Relaxed structures from a DFT study of interstitial O in amorphous In-Ga-Zn oxide (In:Ga:Zn = 5:1:3)

They can include metastable forms and reference structures, such as a clean host or a free molecule. Learned potentials proposed many of the starting structures, and made any amorphous part.

A periodic cell (Ga8In40O97Zn24, charge -2), relaxed in HSE06:
169
Lattice="12.8931 0 0 0 12.8931 0 0 0 12.8931" pbc="T T T"
O 7.597 3.083 0.144
O 4.239 10.033 0.133
O 7.333 10.88 0.165
Zn 9.241 1.947 0.391
O 5.927 7.936 0.386
O 12.679 0.26 0.502
In 1.484 4.723 0.628
O 12.121 8.454 0.569
O 4.301 2.627 0.928
O 12.463 2.987 0.928
O 3.331 5.878 0.909
In 6.24 1.628 1.038
O 9.068 8.464 1.028
In 3.89 7.894 1.155
Zn 0.667 7.64 1.418
O 8.262 0.638 1.474
O 12.757 5.787 1.521
Zn 0.879 11.775 1.525
O 6.243 5.405 1.644
O 9.604 5.549 1.575
Zn 7.196 8.837 1.724
Zn 4.473 11.219 1.675
In 10.845 9.761 1.768
O 5.493 12.819 1.927
In 8 4.205 1.976
Ga 12.594 1.466 2.112
Zn 2.906 1.904 2.146
O 9.687 2.864 2.099
In 4.391 4.457 2.076
In 7.533 11.679 2.15
In 11.287 4.277 2.238
O 2.35 3.777 2.312
Ga 9.417 7.154 2.345
O 1.426 0.721 2.522
O 2.098 8.083 2.532
O 6.026 10.206 2.542
O 2.701 11.139 2.558
O 12.573 10.686 2.662
O 11.226 0.47 2.925
O 6.556 2.8 2.865
O 9.253 10.618 2.89
O 4.725 7.886 3.104
O 7.889 7.736 3.248
O 10.742 8.035 3.275
In 9.271 1.132 3.403
O 12.546 2.899 3.506
In 6.229 6.503 3.556
In 1.466 9.799 3.713
O 3.854 1.456 3.818
Zn 1.199 4.097 3.789
Zn 5.563 0.412 4.024
O 7.74 5.04 3.975
O 7.436 12.817 4.037
O 4.48 5.312 4.071
O 11.017 5.261 4.072
In 2.658 12.583 4.12
In 2.979 7.013 4.215
Zn 9.378 9.202 4.378
In 5.155 9.692 4.37
In 11.664 11.914 4.392
O 1.212 5.857 4.54
In 12.207 6.851 4.518
In 7.054 3.179 4.882
O 0.346 8.581 4.871
O 3.192 9.102 4.95
O 4.552 11.667 4.902
O 9.098 2.588 4.983
O 0.998 11.522 4.958
O 9.765 12.847 5.242
O 7.163 9.928 5.257
O 10.767 10.255 5.327
Zn 0.001 2.374 5.415
Zn 10.348 4.092 5.384
O 1.726 3.271 5.535
Zn 8.259 5.956 5.573
O 6.041 7.399 5.649
In 3.607 2.316 5.743
O 12.254 0.615 5.834
In 8.093 11.741 5.767
O 5.758 1.832 5.866
O 8.844 7.777 6.044
O 2.845 0.417 6.157
O 6.805 4.632 6.429
O 3.139 6.666 6.353
Zn 1.955 5.029 6.516
In 5.02 5.789 6.535
Ga 7.22 8.571 6.493
In 12.167 9.301 6.513
In 10.283 1.387 6.647
O 11.808 7.094 6.603
O 11.545 3.152 6.675
O 9.469 5.059 6.834
Zn 2.848 8.594 6.815
In 0.933 12.568 6.876
O 3.892 3.96 6.967
In 4.226 11.845 7.072
O 6.439 12.066 7.136
In 9.964 7.059 7.72
O 1.128 8.72 7.717
O 4.242 9.751 7.66
O 12.509 11.094 7.685
O 9.012 11.389 7.715
In 6.482 1.216 7.821
O 8.52 1.969 7.765
In 8.015 4.178 8.12
Zn 11.94 4.326 8.135
O 1.153 1.32 8.223
O 0.897 5.229 8.182
O 7.096 9.047 8.227
O 2.302 11.712 8.303
O 10.975 8.868 8.4
In 12.868 7.125 8.53
O 4.58 0.505 8.593
O 10.949 0.904 8.643
O 5.233 5.662 8.619
Ga 4.614 3.921 8.676
In 10.724 10.976 8.792
O 8.39 6.295 8.944
In 7.322 11.07 8.875
O 6.223 3.062 8.955
O 11.188 5.859 9.061
Zn 2.709 0.672 9.208
Ga 12.58 1.552 9.196
In 1.074 10.245 9.187
Ga 4.472 9.575 9.449
O 7.285 0.239 9.656
Zn 7.279 7.714 9.716
In 9.177 1.154 9.804
O 3.312 3.283 9.754
O 12.564 3.324 9.808
O 8.68 3.534 10.077
In 1.566 4.449 10.124
O 2.739 6.268 10.206
O 5.578 10.942 10.21
O 0.423 8.237 10.313
O 2.837 9.758 10.33
Zn 5.363 0.121 10.437
Zn 4.648 6.289 10.35
O 5.323 8.174 10.365
O 12.273 10.807 10.418
O 9.721 11.942 10.46
In 9.647 5.487 10.607
O 12.771 0.897 10.904
O 7.983 9.255 10.926
In 6.829 3.398 11.094
O 3.054 0.647 11.15
Ga 1.671 7.252 11.263
O 10.587 7.361 11.438
O 5.33 4.782 11.508
In 11.749 9.091 11.526
O 7.885 6.285 11.577
O 10.223 1.454 11.725
O 5.689 1.643 11.664
In 3.746 2.576 11.733
In 11.947 2.814 11.825
O 0.641 5.804 11.791
In 11.416 12.412 11.825
In 6.082 9.61 11.941
Zn 8.833 10.843 11.876
Zn 1.39 0.235 12
O 1.803 3.35 11.995
O 10.832 4.542 12.021
Zn 8.837 7.876 12.141
Ga 2.638 10.03 12.137
Zn 11.713 6.189 12.638
O 1.448 11.26 12.588
Zn 6.331 6.065 12.696
O 2.2 8.274 12.683
O 10.634 10.646 12.698
